Relaxed point defects in Li4Ta3NbO12 (R3)

Each is one defect in a periodic cell, named by the atoms that it adds and removes. Nearby atoms may have rearranged, and its site needn't be the most stable one. Unless it was free, the lattice is the bulk crystal's, which may come from another functional.

Mo in place of one Ta atom (Li44MoNb11O132Ta32, charge +1), loosely relaxed in r2SCAN:
220
Lattice="10.2727 -8.8964 0 -10.2727 -2.9655 9.2128 -2.5682 -10.3792 -9.2128" pbc="T T T"
O 3.226 -14.784 -8.6
O 0.993 -13.197 -8.6
Ta 2.572 -16.312 -7.66
Ta -0.001 -11.865 -7.658
Li 5.141 -17.797 -6.997
Li 2.568 -13.347 -6.998
O 4.221 -19.482 -6.298
O 1.925 -17.746 -6.297
O 4.142 -16.156 -6.304
O 1.653 -15.033 -6.298
O 6.799 -15.031 -6.304
O -0.65 -13.3 -6.302
O 4.495 -13.298 -6.307
O -3.57 -11.705 -6.297
O 1.565 -11.707 -6.301
O -0.916 -10.587 -6.297
O -3.211 -8.847 -6.299
Ta 2.571 -19.278 -5.359
Ta 0.006 -14.825 -5.359
Ta 5.153 -14.833 -5.372
Ta -2.566 -10.38 -5.357
Ta 2.565 -10.38 -5.363
Li 2.57 -16.324 -4.687
Li -5.136 -11.863 -4.685
Li -0.002 -11.864 -4.686
Li 5.138 -11.857 -4.689
Li -2.563 -7.418 -4.687
O 1.004 -19.124 -4.005
O 3.493 -18.008 -3.991
O 0.649 -16.262 -4.006
O 5.79 -16.264 -4.001
O -1.559 -14.663 -3.988
O 3.577 -14.688 -4.012
O -4.217 -13.546 -3.994
O 0.921 -13.547 -3.998
O 6.057 -13.545 -4.013
O -7.055 -11.818 -4
O -1.917 -11.809 -3.992
O 3.219 -11.819 -4.011
O -4.13 -10.227 -3.991
O 1 -10.224 -3.995
O -1.654 -9.102 -3.991
O 3.485 -9.104 -4.001
O 0.638 -7.365 -3.994
O -1.568 -5.772 -4.003
Ta 0 -17.794 -3.07
Ta -7.731 -13.352 -3.085
Ta 2.591 -13.362 -3.087
Ta -2.566 -13.339 -3.056
Ta 7.712 -13.313 -3.089
Ta -5.129 -8.898 -3.058
Ta -0.003 -8.899 -3.056
Ta 5.14 -8.894 -3.068
Li -5.126 -14.852 -2.4
Li -0.001 -14.823 -2.379
Li 5.121 -14.825 -2.405
Li -7.698 -10.382 -2.378
Li -2.566 -10.379 -2.372
Li 2.586 -10.36 -2.403
Li 7.705 -10.372 -2.387
Li -0.004 -5.934 -2.378
O -0.654 -19.222 -1.713
O -3.57 -17.655 -1.711
O 1.567 -17.647 -1.712
O -6.04 -16.514 -1.709
O -0.902 -16.512 -1.71
O 4.238 -16.509 -1.702
O -8.362 -14.77 -1.716
O -3.226 -14.766 -1.701
O 1.909 -14.754 -1.704
O -6.121 -13.226 -1.721
O -1.006 -13.182 -1.676
O 4.13 -13.202 -1.716
O -8.59 -12.071 -1.7
O -3.465 -12.055 -1.67
O 6.801 -12.062 -1.72
O 1.677 -12.034 -1.722
O -5.775 -10.327 -1.679
O -0.666 -10.321 -1.674
O 4.482 -10.324 -1.714
O -3.569 -8.759 -1.675
O 1.561 -8.757 -1.7
O 6.701 -8.755 -1.711
O -0.918 -7.624 -1.678
O 4.234 -7.613 -1.711
O -3.253 -5.874 -1.725
O 1.91 -5.876 -1.713
O -1.02 -4.313 -1.707
Nb -7.706 -16.312 -0.768
Nb -2.566 -16.317 -0.77
Nb 2.566 -16.306 -0.771
Nb -10.268 -11.866 -0.77
Nb -5.167 -11.912 -0.785
Nb 0.063 -11.861 -0.785
Nb 5.138 -11.861 -0.769
Nb -2.598 -7.356 -0.785
Nb 2.572 -7.41 -0.766
Nb -0.003 -2.967 -0.768
Li -2.593 -13.37 -0.059
Li -5.148 -8.862 -0.059
Li 0.035 -8.904 -0.054
Li -5.137 -17.795 -0.043
Li 0.003 -17.797 -0.047
Li 2.576 -13.358 -0.033
Li -7.716 -13.346 -0.031
Li 5.139 -8.9 -0.042
Li 2.566 -4.451 -0.043
Li -2.56 -4.439 -0.034
O -1.57 -20.613 0.61
O -4.215 -19.468 0.614
O -1.906 -17.75 0.611
O -4.145 -16.154 0.613
O 0.99 -16.151 0.608
O -6.784 -15.013 0.61
O -1.657 -15.016 0.615
O 3.494 -15.025 0.616
O -9.617 -13.304 0.614
O -4.477 -13.276 0.632
O 0.632 -13.283 0.611
O -6.679 -11.697 0.615
O 3.556 -11.716 0.61
O -9.344 -10.574 0.61
O 0.897 -10.584 0.633
O 6.053 -10.577 0.614
O 3.224 -8.862 0.611
O 8.365 -8.855 0.613
O -7.044 -8.849 0.613
O -4.121 -7.278 0.633
O 0.993 -7.27 0.619
O 6.129 -7.266 0.614
O -1.654 -6.158 0.615
O 3.484 -6.126 0.617
O -4.471 -4.413 0.606
O 0.651 -4.416 0.608
O -1.573 -2.816 0.617
O 0.916 -1.681 0.611
O -1.65 -11.661 0.665
O -4.139 -10.528 0.664
O -1.912 -8.938 0.659
Ta -2.562 -19.281 1.549
Mo -2.567 -10.371 1.531
Ta -5.14 -14.83 1.558
Ta -0.012 -14.83 1.553
Ta -7.703 -10.369 1.558
Ta 2.576 -10.381 1.559
Ta -5.135 -5.925 1.56
Ta 0.009 -5.936 1.561
Ta -2.566 -1.483 1.555
Li -2.568 -16.308 2.212
Li -10.27 -11.867 2.216
Li -5.137 -11.878 2.25
Li 0.013 -11.85 2.249
Li 5.141 -11.864 2.214
Li -7.7 -7.415 2.214
Li 2.571 -7.418 2.222
Li -0.001 -2.967 2.217
Li -2.583 -7.409 2.252
O -0.648 -16.257 2.909
O -3.567 -14.659 2.906
O 1.562 -14.675 2.901
O -6.054 -13.551 2.917
O -0.918 -13.534 2.901
O -8.349 -11.812 2.908
O -3.201 -11.789 2.892
O 1.919 -11.817 2.909
O -11.269 -10.224 2.911
O -6.128 -10.229 2.906
O -1.03 -10.212 2.894
O 4.132 -10.226 2.909
O -8.618 -9.102 2.915
O -3.479 -9.126 2.895
O 1.644 -9.107 2.908
O -5.776 -7.371 2.906
O -0.658 -7.372 2.907
O -3.57 -5.775 2.916
O 1.561 -5.777 2.918
O -6.052 -4.657 2.908
O -0.916 -4.657 2.911
O -3.215 -2.917 2.913
Ta 2.56 -13.354 3.841
Ta -2.569 -13.323 3.838
Ta -5.133 -8.901 3.849
Ta -0.007 -8.895 3.85
Ta -10.275 -8.897 3.854
Ta -2.566 -4.444 3.852
Li 0.009 -14.828 4.522
Li -7.708 -10.385 4.536
Li -2.568 -10.378 4.515
Li 2.559 -10.377 4.522
Li -5.133 -5.937 4.528
Li 0 -5.927 4.537
O -1.907 -14.766 5.189
O -4.126 -13.182 5.196
O 1.003 -13.193 5.203
O -1.653 -12.062 5.202
O -4.482 -10.33 5.202
O 0.642 -10.335 5.194
O -6.698 -8.745 5.201
O -1.566 -8.746 5.206
O -9.356 -7.62 5.207
O -4.215 -7.624 5.199
O 0.915 -7.621 5.202
O -7.056 -5.882 5.202
O -1.919 -5.88 5.211
O -4.138 -4.293 5.206
O -6.802 -3.167 5.2
Ta 0 -11.863 6.144
Ta -7.703 -7.416 6.143
Ta -2.568 -7.415 6.146
Li -5.133 -8.898 6.825
Li 0.002 -8.903 6.825
Li -7.709 -4.458 6.828
O -0.66 -13.292 7.496
O -0.9 -10.583 7.503
O -3.225 -8.84 7.501
O -6.14 -7.273 7.5
O -8.612 -6.137 7.502
O -8.705 -2.825 7.496
Nb -2.566 -10.38 8.445
Li 0.001 -11.867 9.169

Sn in place of one Ta atom (Li16Nb4O48SnTa11, charge -1), loosely relaxed in r2SCAN:
80
Lattice="-10.2727 0 0 -5.1364 -8.8964 0 -5.1364 -2.9655 9.2128" pbc="T T T"
O -12.174 -8.854 0.618
O -7.034 -8.851 0.614
O -14.421 -7.265 0.606
O -9.27 -7.254 0.621
O -11.918 -6.137 0.622
O -6.789 -6.112 0.618
O -9.624 -4.402 0.624
O -4.472 -4.401 0.608
O -11.852 -2.818 0.615
O -6.715 -2.816 0.601
O -9.358 -1.667 0.605
O -4.218 -1.67 0.605
Ta -7.708 -1.484 1.549
Ta -10.271 -5.929 1.597
Ta -5.136 -5.934 1.551
Ta -2.569 -1.476 1.551
Li -12.812 -7.411 2.211
Li -7.714 -7.391 2.209
Li -10.285 -2.986 2.211
Li -5.134 -2.964 2.214
O -13.762 -9.094 2.901
O -8.616 -9.083 2.881
O -10.911 -7.372 2.926
O -5.783 -7.361 2.912
O -13.832 -5.789 2.885
O -8.701 -5.767 2.922
O -11.203 -4.656 2.92
O -6.05 -4.644 2.898
O -8.37 -2.912 2.888
O -3.219 -2.912 2.902
O -11.272 -1.327 2.91
O -6.14 -1.332 2.901
Ta -15.408 -8.897 3.849
Ta -10.249 -8.938 3.87
Ta -12.89 -4.448 3.869
Ta -7.679 -4.407 3.869
Li -10.272 -5.929 4.498
Li -5.129 -5.919 4.536
Li -7.689 -1.498 4.529
Li -2.571 -1.473 4.54
O -14.761 -10.325 5.206
O -9.571 -10.257 5.188
O -16.975 -8.737 5.198
O -11.847 -8.746 5.199
O -14.49 -7.618 5.204
O -9.354 -7.593 5.208
O -12.166 -5.891 5.21
O -7.043 -5.885 5.2
O -14.368 -4.375 5.189
O -9.292 -4.301 5.201
O -11.923 -3.155 5.199
O -6.869 -3.161 5.184
Ta -12.835 -7.414 6.138
Ta -7.704 -7.406 6.139
Ta -10.279 -2.97 6.139
Sn -5.134 -2.964 6.175
Li -15.404 -8.894 6.832
Li -10.249 -8.907 6.802
Li -12.859 -4.458 6.806
Li -7.704 -4.422 6.809
O -16.305 -10.571 7.498
O -11.174 -10.542 7.525
O -13.505 -8.829 7.507
O -8.36 -8.83 7.511
O -16.414 -7.283 7.502
O -11.268 -7.278 7.497
O -13.742 -6.133 7.505
O -8.607 -6.118 7.495
O -10.934 -4.388 7.502
O -5.834 -4.409 7.518
O -13.813 -2.848 7.524
O -8.71 -2.825 7.504
Nb -17.972 -10.381 8.44
Nb -12.844 -10.377 8.441
Nb -15.412 -5.931 8.439
Nb -10.272 -5.933 8.439
Li -15.403 -11.844 9.174
Li -17.962 -7.428 9.176
Li -12.862 -7.417 9.173
Li -5.137 -2.958 9.154

Sn in place of one Ta atom (Li16Nb4O48SnTa11, charge +1), loosely relaxed in r2SCAN:
80
Lattice="-10.2727 0 0 -5.1364 -8.8964 0 -5.1364 -2.9655 9.2128" pbc="T T T"
Li -15.447 -8.881 0.141
O -6.718 -6.188 0.5
O -12.194 -8.84 0.583
O -14.391 -7.27 0.575
O -9.348 -7.32 0.633
O -11.887 -6.107 0.582
O -9.529 -4.479 0.571
O -4.461 -4.397 0.579
O -11.811 -2.799 0.635
O -6.71 -2.809 0.591
O -4.231 -1.683 0.62
O -9.353 -1.636 0.572
O -7.11 -8.826 0.761
Ta -5.103 -5.929 1.515
Ta -7.676 -1.472 1.544
Ta -2.597 -1.503 1.595
Ta -10.363 -5.976 1.699
Li -12.887 -7.45 2.147
Li -5.147 -2.979 2.151
Li -7.664 -7.442 2.339
Li -10.306 -2.907 2.43
O -13.802 -5.799 2.837
O -6.066 -4.655 2.818
O -8.393 -2.91 2.836
O -13.758 -9.1 2.887
O -8.635 -9.101 2.927
O -10.97 -7.366 2.919
O -5.747 -7.346 2.907
O -8.703 -5.783 2.888
O -11.184 -4.625 2.884
O -3.252 -2.933 2.933
O -6.134 -1.317 2.886
O -11.297 -1.319 2.952
Ta -15.393 -8.888 3.848
Ta -7.673 -4.393 3.809
Ta -10.264 -8.933 3.876
Ta -12.891 -4.475 3.86
Li -5.151 -5.993 4.501
Li -7.716 -1.468 4.544
Li -7.673 -10.325 4.565
Li -10.222 -5.898 4.623
O -6.825 -3.119 5.073
O -14.758 -10.325 5.19
O -9.556 -10.188 5.236
O -11.818 -8.762 5.235
O -16.941 -8.685 5.218
O -14.47 -7.636 5.218
O -9.342 -7.571 5.197
O -12.134 -5.909 5.181
O -7.034 -5.829 5.178
O -14.377 -4.5 5.169
O -9.272 -4.263 5.173
O -11.948 -3.175 5.183
Sn -5.059 -2.993 5.995
Ta -12.818 -7.404 6.137
Ta -7.681 -7.349 6.126
Ta -10.301 -2.954 6.116
Li -10.144 -8.707 6.694
Li -7.793 -4.363 6.717
Li -15.409 -8.866 6.776
Li -12.831 -4.47 6.831
O -13.79 -2.825 7.406
O -16.308 -10.539 7.463
O -13.425 -8.897 7.507
O -8.33 -8.779 7.503
O -11.274 -7.266 7.508
O -16.411 -7.108 7.492
O -13.76 -6.123 7.489
O -8.617 -6.072 7.459
O -10.949 -4.374 7.494
O -8.781 -2.843 7.514
O -6.085 -3.914 7.606
O -11.239 -11.26 7.739
Nb -17.989 -10.388 8.374
Nb -10.255 -5.904 8.427
Nb -13.044 -10.427 8.59
Nb -15.282 -6.087 8.671
Li -12.683 -7.467 9.129
Li -7.7 -7.419 9.133
Li -10.348 -3.023 9.123

Sn in place of one Ta atom (Li16Nb4O48SnTa11, charge +3), loosely relaxed in r2SCAN:
80
Lattice="-10.2727 0 0 -5.1364 -8.8964 0 -5.1364 -2.9655 9.2128" pbc="T T T"
Li -15.363 -8.805 0.108
Li -2.601 -4.347 0.072
O -11.778 -2.737 0.525
O -12.107 -8.849 0.633
O -7.003 -8.842 0.569
O -9.257 -7.252 0.612
O -11.896 -6.066 0.552
O -6.74 -6.147 0.581
O -9.459 -4.505 0.642
O -4.482 -4.368 0.649
O -6.73 -2.809 0.63
O -9.335 -1.668 0.556
O -4.193 -1.659 0.558
O -14.357 -7.233 0.663
Ta -2.569 -1.437 1.519
Ta -10.347 -6.078 1.64
Ta -5.125 -5.899 1.571
Ta -7.711 -1.449 1.563
Li -7.675 -7.417 2.134
Li -12.936 -7.398 2.335
Li -5.112 -2.955 2.25
Li -10.352 -2.904 2.45
O -8.648 -9.054 2.799
O -3.163 -2.908 2.847
O -13.784 -9.097 2.881
O -10.987 -7.386 2.892
O -5.807 -7.3 2.927
O -13.845 -5.759 2.922
O -8.688 -5.842 2.919
O -11.15 -4.65 2.878
O -6.098 -4.607 2.902
O -8.397 -2.892 2.916
O -11.306 -1.271 2.916
O -6.175 -1.349 2.978
Ta -7.796 -4.45 3.736
Ta -15.447 -8.83 3.849
Ta -12.836 -4.423 3.843
Ta -10.227 -8.923 3.865
Li -12.744 -1.436 4.427
Li -12.922 -10.113 4.454
Li -15.259 -5.903 4.509
Li -10.257 -5.878 4.664
O -9.416 -10.176 5.119
O -9.297 -7.529 5.148
O -14.746 -10.286 5.178
O -16.949 -8.675 5.219
O -11.779 -8.722 5.236
O -14.453 -7.607 5.175
O -12.132 -5.865 5.2
O -14.31 -4.34 5.207
O -9.203 -4.255 5.222
O -11.906 -3.119 5.161
O -6.883 -5.803 5.304
O -6.686 -3.521 5.434
Ta -12.824 -7.37 6.124
Ta -10.29 -2.891 6.109
Sn -4.843 -2.815 6.151
Ta -7.805 -7.585 6.312
O -6.635 -4.738 6.272
Li -15.366 -8.863 6.796
Li -12.802 -4.504 6.825
Li -10.407 -8.892 6.895
Li -8.315 -4.489 7.091
O -11.151 -10.697 7.463
O -16.345 -10.552 7.464
O -8.447 -8.944 7.475
O -13.466 -8.821 7.496
O -11.322 -7.274 7.542
O -16.416 -7.225 7.52
O -8.647 -6.239 7.54
O -13.783 -6.092 7.469
O -10.85 -4.395 7.463
O -8.768 -2.751 7.514
O -13.803 -2.943 7.648
Nb -12.823 -10.364 8.422
Nb -17.922 -10.439 8.537
Nb -10.343 -5.932 8.494
Nb -15.263 -6.212 8.679
Li -12.698 -7.493 9.133
Li -10.186 -2.961 9.123

Sn in place of one Ta atom (Li16Nb4O48SnTa11, atomic moments summing to 0.8 μB), loosely relaxed in r2SCAN:
80
Lattice="-10.2727 0 0 -5.1364 -8.8964 0 -5.1364 -2.9655 9.2128" pbc="T T T"
O -12.181 -8.831 0.614
O -7.034 -8.849 0.628
O -9.251 -7.313 0.578
O -14.338 -7.209 0.617
O -6.751 -6.115 0.606
O -11.991 -6.027 0.573
O -9.588 -4.35 0.595
O -4.477 -4.374 0.616
O -11.866 -2.801 0.595
O -6.72 -2.806 0.6
O -9.351 -1.652 0.607
O -4.226 -1.662 0.613
Ta -7.708 -1.473 1.546
Ta -2.571 -1.48 1.548
Ta -5.132 -5.895 1.566
Sn -10.209 -5.928 1.672
Li -7.67 -7.452 2.221
Li -10.264 -2.958 2.202
Li -5.124 -2.939 2.221
Li -12.857 -7.455 2.274
O -13.76 -9.111 2.909
O -8.623 -9.1 2.919
O -10.962 -7.382 2.932
O -5.752 -7.356 2.901
O -13.807 -5.769 2.902
O -11.169 -4.607 2.946
O -6.026 -4.634 2.913
O -8.344 -2.926 2.901
O -3.215 -2.901 2.918
O -11.271 -1.327 2.902
O -6.142 -1.332 2.908
O -8.624 -5.832 2.963
Ta -15.414 -8.905 3.847
Ta -10.274 -8.91 3.861
Ta -12.832 -4.434 3.855
Ta -7.691 -4.439 3.861
Li -7.705 -1.476 4.531
Li -2.587 -1.482 4.53
Li -10.278 -5.94 4.569
Li -5.123 -5.934 4.557
O -14.76 -10.324 5.207
O -9.641 -10.338 5.219
O -16.978 -8.734 5.189
O -11.843 -8.745 5.207
O -14.495 -7.622 5.208
O -9.361 -7.62 5.212
O -12.188 -5.873 5.215
O -7.041 -5.873 5.225
O -14.411 -4.282 5.199
O -9.279 -4.294 5.194
O -11.929 -3.154 5.225
O -6.817 -3.164 5.216
Ta -12.843 -7.41 6.141
Ta -7.709 -7.414 6.143
Ta -10.264 -2.97 6.143
Ta -5.178 -2.983 6.166
Li -15.396 -8.883 6.812
Li -10.294 -8.921 6.832
Li -12.844 -4.471 6.804
Li -7.683 -4.463 6.847
O -11.166 -10.6 7.526
O -16.306 -10.541 7.508
O -8.369 -8.861 7.476
O -13.485 -8.834 7.497
O -16.429 -7.292 7.508
O -11.275 -7.264 7.498
O -13.748 -6.126 7.479
O -8.624 -6.13 7.491
O -10.935 -4.365 7.513
O -5.786 -4.401 7.506
O -13.837 -2.879 7.491
O -8.695 -2.836 7.475
Nb -18.004 -10.427 8.39
Nb -10.285 -5.922 8.442
Nb -12.888 -10.384 8.466
Nb -15.394 -5.98 8.472
Li -7.744 -7.344 9.138
Li -5.148 -2.97 9.142
Li -12.844 -7.415 9.159
Li -10.273 -2.961 9.196

Sn in place of one Ta atom (Li16Nb4O48SnTa11, charge +2, atomic moments summing to 0.8 μB), loosely relaxed in r2SCAN:
80
Lattice="-10.2727 0 0 -5.1364 -8.8964 0 -5.1364 -2.9655 9.2128" pbc="T T T"
Li -0.057 -0.055 0.053
O -11.321 -6.408 0.338
O -10.132 -7.081 0.371
O -12.209 -8.855 0.577
O -7.224 -8.734 0.64
O -14.358 -7.233 0.569
O -6.801 -6.151 0.618
O -4.464 -4.393 0.601
O -9.565 -4.319 0.646
O -6.723 -2.823 0.599
O -11.889 -2.738 0.595
O -4.274 -1.657 0.604
O -9.372 -1.637 0.646
Ta -5.114 -5.919 1.543
Ta -7.701 -1.491 1.557
Ta -2.652 -1.477 1.564
Sn -10.102 -5.673 2.009
Li -5.158 -2.94 2.212
Li -10.278 -2.784 2.209
Li -12.834 -7.492 2.376
Li -7.513 -7.503 2.36
O -13.726 -5.774 2.8
O -13.746 -9.133 2.92
O -8.649 -9.051 2.91
O -5.676 -7.331 2.917
O -5.98 -4.641 2.919
O -8.328 -2.963 2.898
O -3.27 -2.874 2.913
O -11.317 -1.254 2.875
O -6.144 -1.287 2.903
O -10.903 -7.282 2.95
O -8.436 -5.905 2.978
O -11.195 -4.387 2.966
Ta -12.894 -4.42 3.844
Ta -15.397 -8.917 3.864
Ta -10.277 -8.878 3.878
Ta -7.611 -4.413 3.903
Li -7.717 -10.355 4.547
Li -12.836 -10.338 4.507
Li -5.146 -6.001 4.525
Li -10.286 -5.978 5.034
O -14.458 -4.346 5.133
O -9.64 -10.356 5.198
O -14.737 -10.345 5.173
O -16.961 -8.737 5.202
O -11.852 -8.723 5.197
O -14.509 -7.63 5.225
O -12.234 -5.873 5.211
O -9.249 -4.324 5.19
O -11.953 -3.176 5.203
O -6.814 -3.13 5.222
O -9.339 -7.662 5.282
O -6.997 -5.869 5.265
Ta -10.276 -2.978 6.093
Ta -5.136 -3.036 6.107
Ta -12.872 -7.413 6.158
Ta -7.656 -7.411 6.171
Li -10.196 -8.851 6.79
Li -12.782 -4.526 6.787
Li -15.426 -8.923 6.868
Li -7.709 -4.467 6.934
O -16.391 -10.647 7.378
O -13.831 -2.952 7.41
O -11.077 -10.538 7.471
O -11.281 -7.291 7.485
O -13.748 -6.122 7.5
O -8.621 -6.146 7.511
O -10.901 -4.413 7.465
O -5.777 -4.355 7.53
O -8.723 -2.766 7.523
O -8.293 -8.852 7.576
O -13.521 -8.837 7.556
O -16.425 -7.282 7.565
Nb -18.058 -10.528 8.345
Nb -12.688 -10.381 8.343
Nb -10.304 -5.963 8.449
Nb -15.373 -5.958 8.508
Li -7.784 -7.214 9.017
Li -10.369 -3.113 8.986
Li -12.861 -7.43 9.178

Y in place of one Ta atom (Li16Nb4O48Ta11Y, charge -2), loosely relaxed in r2SCAN:
80
Lattice="-10.2727 0 0 -5.1364 -8.8964 0 -5.1364 -2.9655 9.2128" pbc="T T T"
O -7.03 -8.862 0.609
O -14.433 -7.263 0.601
O -9.271 -7.255 0.633
O -11.918 -6.133 0.633
O -9.622 -4.399 0.638
O -4.479 -4.398 0.604
O -6.709 -2.811 0.596
O -9.348 -1.656 0.602
O -4.217 -1.677 0.601
O -12.143 -8.836 0.661
O -6.816 -6.096 0.659
O -11.855 -2.853 0.656
Ta -5.139 -5.936 1.546
Ta -7.708 -1.479 1.544
Ta -2.565 -1.48 1.545
Ta -10.272 -5.931 1.61
Li -12.789 -7.414 2.189
Li -7.725 -7.373 2.189
Li -10.294 -3.005 2.189
Li -5.132 -2.964 2.198
O -8.62 -9.06 2.831
O -13.805 -5.799 2.83
O -8.388 -2.929 2.836
O -13.759 -9.102 2.907
O -10.919 -7.355 2.931
O -5.777 -7.356 2.916
O -8.712 -5.781 2.929
O -11.182 -4.654 2.927
O -6.038 -4.632 2.913
O -3.233 -2.909 2.918
O -11.277 -1.326 2.911
O -6.134 -1.348 2.915
Ta -15.409 -8.898 3.85
Ta -10.233 -8.933 3.863
Ta -12.892 -4.468 3.861
Ta -7.694 -4.396 3.862
Li -5.132 -5.957 4.514
Li -10.271 -5.928 4.458
Li -7.729 -1.474 4.506
Li -2.548 -1.461 4.516
O -14.776 -10.331 5.194
O -9.479 -10.112 5.158
O -11.842 -8.759 5.204
O -16.971 -8.721 5.187
O -14.478 -7.629 5.193
O -9.352 -7.531 5.192
O -12.114 -5.923 5.198
O -7.034 -5.873 5.207
O -14.292 -4.528 5.153
O -9.347 -4.329 5.188
O -11.94 -3.154 5.208
O -7.046 -3.152 5.157
Ta -12.822 -7.409 6.131
Ta -7.717 -7.397 6.131
Ta -10.282 -2.984 6.133
Y -5.134 -2.967 6.11
Li -15.403 -8.894 6.842
Li -10.236 -8.899 6.798
Li -12.854 -4.476 6.798
Li -7.717 -4.415 6.8
O -16.293 -10.56 7.496
O -13.518 -8.823 7.505
O -8.356 -8.82 7.507
O -16.411 -7.297 7.5
O -11.265 -7.282 7.5
O -13.736 -6.14 7.501
O -8.605 -6.113 7.497
O -10.94 -4.389 7.505
O -8.723 -2.826 7.503
O -11.176 -10.441 7.624
O -5.916 -4.456 7.627
O -13.724 -2.894 7.624
Nb -17.963 -10.385 8.441
Nb -12.845 -10.368 8.441
Nb -15.42 -5.941 8.442
Nb -10.271 -5.934 8.434
Li -5.137 -2.963 9.124
Li -15.389 -11.831 9.179
Li -17.959 -7.443 9.181
Li -12.877 -7.413 9.177

Y in place of one Ta atom (Li16Nb4O48Ta11Y), loosely relaxed in r2SCAN:
80
Lattice="-10.2727 0 0 -5.1364 -8.8964 0 -5.1364 -2.9655 9.2128" pbc="T T T"
Li -15.461 -8.83 0.332
O -6.687 -6.197 0.471
O -12.162 -8.814 0.621
O -9.33 -7.307 0.593
O -14.385 -7.247 0.559
O -11.871 -6.089 0.579
O -9.581 -4.412 0.557
O -4.455 -4.376 0.577
O -6.717 -2.797 0.576
O -4.238 -1.677 0.624
O -9.347 -1.578 0.554
O -11.826 -2.826 0.688
O -7.138 -8.818 0.845
Ta -5.092 -5.913 1.512
Ta -7.673 -1.46 1.537
Ta -2.616 -1.528 1.619
Ta -10.343 -5.939 1.682
Li -12.832 -7.437 2.118
Li -5.16 -2.97 2.144
Li -7.674 -7.457 2.349
Li -10.331 -2.941 2.399
O -13.765 -5.807 2.773
O -8.687 -5.794 2.843
O -6.055 -4.633 2.819
O -8.422 -2.919 2.768
O -13.76 -9.095 2.886
O -8.639 -9.103 2.927
O -10.944 -7.343 2.901
O -5.731 -7.341 2.9
O -11.16 -4.641 2.9
O -6.139 -1.333 2.898
O -3.285 -2.931 2.975
O -11.296 -1.328 2.962
Ta -7.695 -4.368 3.796
Ta -15.395 -8.894 3.855
Ta -10.259 -8.924 3.887
Ta -12.901 -4.511 3.875
Li -12.884 -10.337 4.533
Li -5.169 -6.039 4.509
Li -10.246 -5.898 4.533
Li -7.691 -10.294 4.57
O -14.311 -4.659 5.14
O -9.34 -4.289 5.136
O -7.014 -3.113 5.07
O -14.772 -10.329 5.181
O -11.839 -8.762 5.219
O -16.952 -8.662 5.199
O -14.47 -7.653 5.231
O -9.349 -7.487 5.179
O -12.086 -5.942 5.183
O -7.036 -5.812 5.16
O -11.969 -3.169 5.187
O -9.523 -10.043 5.253
Y -5.065 -3.017 5.954
Ta -12.811 -7.408 6.146
Ta -7.697 -7.326 6.114
Ta -10.312 -2.97 6.105
Li -10.111 -8.68 6.677
Li -7.8 -4.367 6.673
Li -15.382 -8.864 6.81
Li -12.816 -4.49 6.851
O -16.272 -10.52 7.46
O -13.385 -8.927 7.502
O -8.313 -8.75 7.491
O -11.256 -7.271 7.503
O -16.416 -7.059 7.472
O -13.75 -6.139 7.506
O -8.623 -6.049 7.453
O -10.949 -4.365 7.5
O -13.662 -2.851 7.475
O -8.768 -2.855 7.493
O -6.141 -4.102 7.678
O -6.086 -2.604 7.881
Nb -17.964 -10.375 8.377
Nb -10.253 -5.906 8.421
Nb -13.007 -10.47 8.588
Nb -15.325 -5.982 8.623
Li -12.748 -7.464 9.125
Li -17.949 -7.422 9.137
Li -10.342 -3.001 9.128

Y in place of one Ta atom (Li16Nb4O48Ta11Y, charge +2), loosely relaxed in r2SCAN:
80
Lattice="-10.2727 0 0 -5.1364 -8.8964 0 -5.1364 -2.9655 9.2128" pbc="T T T"
Li -5.331 -0.247 0.002
Li -0.251 -0.125 0.021
O -9.602 -7.42 0.172
O -7.24 -8.746 0.638
O -14.585 -7.317 0.595
O -6.843 -6.128 0.635
O -4.498 -4.412 0.587
O -9.548 -4.204 0.555
O -11.868 -2.708 0.596
O -6.741 -2.726 0.578
O -4.27 -1.699 0.641
O -9.354 -1.535 0.615
O -12.223 -8.666 0.738
Ta -5.214 -5.868 1.601
Ta -7.74 -1.461 1.61
Ta -2.637 -1.471 1.587
Y -10.25 -5.877 1.716
Li -10.299 -2.876 2.173
Li -5.151 -2.901 2.248
Li -7.561 -7.49 2.348
Li -12.875 -7.494 2.775
O -13.746 -5.755 2.78
O -8.645 -9.037 2.924
O -8.524 -5.891 2.944
O -6.022 -4.605 2.899
O -11.225 -4.42 2.947
O -8.36 -2.933 2.864
O -3.272 -2.853 2.939
O -11.31 -1.269 2.89
O -6.144 -1.312 2.907
O -13.773 -9.149 3.003
O -5.725 -7.318 2.97
O -10.999 -7.376 3.124
Ta -7.701 -4.46 3.829
Ta -12.854 -4.404 3.835
Ta -15.451 -8.913 3.892
Ta -10.275 -8.93 3.912
Li -12.873 -10.342 4.57
Li -15.421 -5.984 4.61
Li -2.6 -1.489 4.613
Li -10.307 -6.06 4.682
O -9.311 -4.363 5.117
O -14.802 -10.318 5.249
O -14.489 -7.619 5.23
O -12.204 -5.86 5.181
O -7.05 -5.862 5.245
O -14.455 -4.329 5.154
O -6.836 -3.158 5.172
O -9.627 -10.353 5.254
O -11.857 -8.77 5.256
O -16.968 -8.743 5.255
O -9.351 -7.68 5.332
O -11.94 -3.144 5.282
Ta -12.829 -7.399 6.148
Ta -10.205 -3.049 6.087
Ta -5.201 -3.047 6.091
Ta -7.676 -7.391 6.185
Li -15.311 -8.722 6.736
Li -12.774 -4.483 6.738
Li -10.239 -8.873 6.789
Li -7.635 -4.498 6.923
O -8.613 -2.805 7.338
O -13.72 -6.066 7.442
O -13.797 -2.924 7.412
O -11.082 -10.541 7.5
O -13.456 -8.795 7.529
O -11.273 -7.258 7.496
O -16.412 -7.206 7.521
O -8.62 -6.127 7.53
O -10.892 -4.338 7.52
O -5.783 -4.29 7.54
O -16.366 -10.637 7.649
O -8.213 -8.847 7.705
Nb -12.749 -10.385 8.336
O -15.719 -9.668 8.534
Nb -15.322 -5.932 8.48
Nb -10.309 -5.939 8.458
Nb -18.319 -10.553 8.554
Li -7.804 -7.128 9.012
Li -12.851 -7.393 9.139
